Relaxed surfaces of OIn31Bi29 (Cm)

Miller indices refer to the conventional cell with roughly a = 20.8 Å, b = 34.1 Å, c = 8.7 Å, beta = 143.1°. A slab's termination, or an adsorbate's site, needn't be the most stable one. Unless it was free, the lattice is the bulk crystal's, which may come from another functional.

A (001) slab (58 Bi, 62 In and 2 O atoms), relaxed in r2SCAN+rVV10 with the first 31 atoms held:
122
Lattice="19.9758 0 0 -9.1387 17.7629 0 0 0 23.7296" pbc="T T F"
Bi 7.323 5.62 11.07
Bi 1.647 9.083 11.07
Bi 8.505 0.855 11.212
Bi 13.256 2.07 11.217
Bi 17.95 3.252 11.19
Bi 12.13 6.754 11.18
Bi -3.131 7.954 11.212
Bi 6.347 10.403 11.214
Bi -4.223 12.734 11.217
Bi 0.456 13.876 11.18
Bi 10.028 16.436 11.158
Bi -5.32 17.449 11.19
Bi 2.641 4.329 11.294
Bi 10.914 11.631 11.309
Bi 5.349 15.026 11.309
In 8.367 13.714 12.421
Bi 4.512 7.395 12.547
Bi 16.176 0.359 12.617
Bi 0.908 1.489 12.62
Bi 5.623 2.584 12.619
Bi 10.302 3.841 12.582
Bi -0.274 6.183 12.619
Bi 9.223 8.515 12.605
Bi 13.954 9.706 12.592
Bi -1.297 10.918 12.582
Bi 3.352 12.097 12.605
Bi -7.081 14.548 12.617
Bi 2.247 16.848 12.592
Bi 15.076 4.984 12.693
Bi -2.465 15.686 12.693
O 7.396 12.122 13.431
Bi 0.924 1.515 7.391
Bi 5.606 2.618 7.442
Bi 10.366 3.794 7.431
Bi 15.074 5.028 7.43
Bi -0.237 6.183 7.442
Bi -1.368 10.954 7.431
Bi 8.191 13.425 7.437
Bi -2.425 15.705 7.43
Bi 16.118 0.287 7.468
Bi 9.489 8.694 7.459
Bi 3.39 12.415 7.459
Bi -7.118 14.464 7.468
Bi 13.944 9.822 7.558
Bi 2.355 16.892 7.558
In 4.948 8.109 7.827
O 3.906 6.402 8.389
In 18.534 0.933 9.205
In 8 3.206 9.248
In 12.74 4.402 9.247
In 9.867 6.158 9.221
In -0.809 8.581 9.248
In 0.962 11.591 9.221
In -1.914 13.343 9.247
In -7.649 16.908 9.205
In 6.161 0.277 9.288
In 10.889 1.483 9.336
In 3.238 2.032 9.283
In 15.603 2.669 9.275
In 0.325 3.809 9.283
In -2.572 5.605 9.288
In 14.503 7.368 9.285
In -3.663 10.361 9.336
In 8.738 11.082 9.252
In 5.857 12.84 9.252
In 10.522 14 9.328
In -4.765 15.096 9.275
In 7.635 15.762 9.328
In -0.083 16.267 9.285
In 4.964 4.823 9.372
In 2.017 6.621 9.372
In 11.662 9.229 9.445
In 13.361 12.167 9.4
In 2.872 14.593 9.445
In 4.707 17.448 9.4
In 7.393 8.162 9.468
In 3.875 10.308 9.468
In 18.539 0.956 14.549
In 10.866 1.46 14.467
In 3.271 2.06 14.55
In 7.965 3.233 14.502
In 0.335 3.851 14.55
In 12.669 4.404 14.525
In 5.053 5.004 14.456
In 9.765 6.164 14.515
In 2.138 6.782 14.456
In 14.499 7.374 14.55
In 6.824 7.885 14.486
In -0.77 8.562 14.502
In 11.595 9.152 14.475
In 3.89 9.676 14.486
In -3.673 10.33 14.467
In 1.014 11.503 14.515
In 13.376 12.12 14.452
In -1.879 13.28 14.525
In 10.566 14.056 14.51
In 2.833 14.497 14.475
In 7.666 15.826 14.51
In -0.076 16.267 14.55
In -7.632 16.923 14.549
In 4.658 17.439 14.452
In 6.165 0.284 14.598
In 15.606 2.649 14.615
In -2.568 5.612 14.598
In 8.506 10.718 14.612
In 5.64 12.467 14.612
In -4.784 15.089 14.615
Bi 10.862 11.6 16.199
Bi 5.346 14.966 16.199
Bi 13.21 1.989 16.334
Bi 2.721 4.46 16.329
Bi 7.403 5.581 16.337
Bi 12.11 6.8 16.336
Bi 1.576 9.136 16.337
Bi -4.275 12.657 16.334
Bi 0.506 13.879 16.336
Bi 8.557 0.896 16.361
Bi 17.972 3.262 16.422
Bi -3.118 8.019 16.361
Bi 6.183 10.134 16.45
Bi 9.99 16.374 16.378
Bi -5.321 17.473 16.422

A (001) slab (58 Bi, 62 In and 2 O atoms), relaxed in r2SCAN+rVV10 with the first 39 atoms held:
122
Lattice="19.9758 0 0 -9.1387 17.7629 0 0 0 24.715" pbc="T T F"
Bi 7.323 5.62 10.944
Bi 1.647 9.083 10.944
Bi 10.028 16.436 11.032
Bi 8.505 0.855 11.086
Bi 13.256 2.07 11.091
Bi 17.95 3.252 11.064
Bi 12.13 6.754 11.054
Bi -3.131 7.954 11.086
Bi 6.347 10.403 11.088
Bi -4.223 12.734 11.091
Bi 0.456 13.876 11.054
Bi -5.32 17.449 11.064
Bi 2.641 4.329 11.168
Bi 10.914 11.631 11.183
Bi 5.349 15.026 11.183
In 8.367 13.714 12.294
Bi 4.512 7.395 12.421
Bi 16.176 0.359 12.491
Bi 0.908 1.489 12.494
Bi 5.623 2.584 12.493
Bi 10.302 3.841 12.456
Bi -0.274 6.183 12.493
Bi 9.223 8.515 12.479
Bi 13.954 9.706 12.466
Bi -1.297 10.918 12.456
Bi 3.352 12.097 12.479
Bi -7.081 14.548 12.491
Bi 2.247 16.848 12.466
Bi 15.076 4.984 12.567
Bi -2.465 15.686 12.567
O 7.396 12.122 13.305
In 10.846 1.457 14.328
In 5.096 5.028 14.286
In 2.139 6.832 14.286
In 11.601 9.102 14.338
In -3.666 10.312 14.328
In 13.391 12.104 14.312
In 2.786 14.48 14.338
In 4.636 17.445 14.312
Bi 0.925 1.516 7.294
Bi 5.529 2.776 7.331
Bi 10.342 3.763 7.332
Bi 15.082 5.026 7.325
Bi -0.061 6.187 7.331
Bi -1.385 10.918 7.332
Bi 8.158 13.372 7.348
Bi -2.431 15.711 7.325
Bi 16.116 0.281 7.357
Bi 9.056 8.557 7.361
Bi 3.467 11.967 7.361
Bi -7.123 14.459 7.357
Bi 13.811 9.785 7.453
Bi 2.382 16.757 7.453
O 4.479 7.341 8.685
In 18.53 0.936 9.083
In 7.951 3.21 9.129
In 12.702 4.41 9.126
In 9.767 6.171 9.115
In -0.783 8.539 9.129
In 1.019 11.509 9.115
In -1.89 13.313 9.126
In -7.645 16.905 9.083
In 6.15 0.321 9.151
In 10.892 1.429 9.197
In 3.252 2.066 9.183
In 15.592 2.662 9.159
In 0.35 3.837 9.183
In 4.962 5.138 9.161
In -2.528 5.615 9.151
In 2.299 6.763 9.161
In 14.482 7.365 9.176
In 6.688 7.982 9.169
In 4.038 9.598 9.169
In -3.713 10.339 9.197
In 8.664 10.978 9.153
In 5.798 12.727 9.153
In 10.496 13.973 9.193
In -4.766 15.082 9.159
In 7.623 15.725 9.193
In -0.077 16.247 9.176
In 11.449 9.167 9.28
In 13.345 12.146 9.287
In 2.914 14.375 9.28
In 4.695 17.424 9.287
In 18.498 0.961 14.373
In 3.31 2.066 14.383
In 7.98 3.234 14.395
In 0.323 3.888 14.383
In 12.656 4.402 14.402
In 9.759 6.174 14.398
In 14.485 7.371 14.433
In 6.835 7.904 14.365
In -0.775 8.576 14.395
In 3.901 9.693 14.365
In 1.026 11.502 14.398
In -1.876 13.268 14.402
In 10.562 14.021 14.386
In 7.635 15.806 14.386
In -0.073 16.252 14.433
In -7.608 16.888 14.373
In 6.201 0.291 14.464
In 15.568 2.64 14.482
In -2.578 5.647 14.464
In 8.515 10.718 14.482
In 5.635 12.475 14.482
In -4.775 15.051 14.482
Bi 10.891 11.565 16.074
Bi 5.301 14.975 16.074
Bi 8.564 0.881 16.248
Bi 13.19 1.982 16.209
Bi 2.715 4.451 16.183
Bi 7.393 5.579 16.218
Bi 12.115 6.769 16.231
Bi -3.135 8.018 16.248
Bi 1.579 9.127 16.218
Bi -4.272 12.635 16.209
Bi 0.476 13.87 16.231
Bi 10.012 16.41 16.244
Bi 17.96 3.27 16.288
Bi 6.193 10.15 16.329
Bi -5.309 17.466 16.288
In 0.953 1.562 16.92

A (11-1) slab (58 Bi, 62 In and 2 O atoms), relaxed in r2SCAN+rVV10 with the first 67 atoms held:
122
Lattice="14.8344 0 0 -5.0881 17.4369 0 0 0 30.5468" pbc="T T F"
Bi -1.165 16.172 11.444
In 5.089 10.874 11.533
In 2.263 16.158 11.509
In 13.446 0.407 11.796
O 4.363 16.096 11.797
Bi 10.612 12.578 11.879
In 1.821 7.306 12.009
Bi -0.544 12.54 12.023
In 5.303 14.236 12.284
Bi 7.398 9.006 12.367
In 13.432 3.741 12.53
Bi 11.155 9.005 12.55
In 1.806 10.658 12.712
Bi 4.11 5.401 12.86
Bi 7.891 5.431 12.922
In 10.391 0.159 13.001
In -1.395 7.061 13.231
Bi 0.865 1.837 13.308
Bi 4.544 1.814 13.456
In 1.688 13.948 13.537
In 10.177 3.535 13.688
Bi 7.51 15.661 13.836
Bi -3.744 15.645 13.912
In -1.402 10.413 14.078
Bi 4.114 12.195 14.147
In 1.688 17.347 14.262
Bi 7.914 12.019 14.35
In 10.182 6.816 14.463
Bi 0.901 8.485 14.703
In -1.465 13.754 14.702
Bi 4.613 8.505 14.82
In 6.894 3.251 14.853
Bi 12.487 4.899 15.213
In 10.216 10.175 15.246
Bi 1.409 4.826 15.38
In -1.465 17.049 15.405
Bi 9.203 1.261 15.535
In 6.909 6.597 15.58
Bi 13.002 1.339 15.792
In 10.113 13.495 15.908
In 3.686 2.916 16.2
Bi 0.816 15.157 16.197
Bi 4.583 15.154 16.212
In 6.912 9.887 16.321
In -4.722 16.792 16.612
Bi 1.41 11.531 16.714
In 3.693 6.321 16.796
Bi -2.361 11.701 16.776
In 6.844 13.221 16.972
Bi 9.198 7.988 17.134
Bi -1.856 7.936 17.18
In 0.47 2.657 17.363
In 3.686 9.638 17.512
Bi 5.989 4.421 17.558
Bi 9.701 4.355 17.656
In 6.844 16.608 17.695
In 0.435 6.042 18.02
Bi 2.727 0.639 18.137
Bi 6.498 0.82 18.15
In 3.7 12.981 18.203
In 12 2.48 18.462
In -2.395 14.638 18.629
Bi 9.011 14.652 18.564
In 0.43 9.354 18.653
O -0.295 14.576 18.917
In 3.7 16.324 18.917
Bi 5.954 11.058 18.999
Bi -2.172 13.623 7.316
Bi 9.377 9.972 7.792
Bi 6.158 6.23 8.36
In -0.154 15.577 8.453
Bi 2.639 2.871 8.671
In 0.059 12.317 8.879
In 11.548 8.253 8.979
In 4.824 0.91 9.222
In -3.258 11.5 9.222
Bi 2.35 14.212 9.214
Bi 9.269 16.671 9.159
Bi 6.039 13.061 9.618
In 8.192 4.417 9.694
In 8.345 7.835 9.715
In -3.301 14.778 9.87
Bi 2.805 9.45 10.096
Bi -0.876 9.733 10.137
In 4.914 4.152 10.212
In 8.313 11.186 10.38
In 1.766 0.682 10.612
Bi -0.472 5.909 10.561
Bi 10.602 5.965 10.688
In 5.092 7.549 10.882
Bi 7.012 1.932 11.001
Bi 11.186 2.328 11.048
In 8.346 14.504 11.072
In 1.772 4.01 11.358
Bi 9.796 11.073 18.899
In 12.008 5.812 19.144
In 0.66 12.726 19.436
Bi 2.733 7.499 19.454
In 8.8 2.226 19.643
Bi 6.716 7.625 19.577
In 11.995 9.171 19.794
Bi 3.301 3.874 19.949
Bi -0.573 3.897 19.957
In 0.706 16.032 20.113
In 8.906 5.623 20.331
Bi 11.048 0.293 20.385
Bi 14.757 0.186 20.551
In -2.987 12.416 20.639
In 5.586 1.943 20.809
Bi 6.669 13.902 20.755
Bi 2.936 14.126 20.906
In 5.719 5.243 21.048
In 8.817 9.023 21.205
Bi -0.59 10.717 21.233
In -2.97 15.616 21.402
In 2.423 1.489 21.471
Bi 11.093 7.113 21.803
In 8.67 11.909 21.767
Bi 7.81 3.45 22.231
In 8.783 15.33 22.255
Bi -0.577 17.029 22.583
Bi 10.834 13.423 23.302
